Relaxed crystal structures

BeZnGe2Sb4 (I-42m), relaxed in HSEsol:
{"group": "I-42m", "cell": {"a": 5.957, "c": 11.742}, "sites": [["Be", "2a", 0, 0, 0], ["Zn", "2b", 0, 0, 0.5], ["Ge", "4d", 0, 0.5, 0.25], ["Sb", "8i", 0.2377, 0.2377, 0.1147]]}

BeCdSi2As4 (I-42m), relaxed in HSE06:
{"group": "I-42m", "cell": {"a": 5.513, "c": 11.164}, "sites": [["Be", "2a", 0, 0, 0], ["Cd", "2b", 0, 0, 0.5], ["Si", "4d", 0, 0.5, 0.25], ["As", "8i", 0.224, 0.224, 0.1263]]}
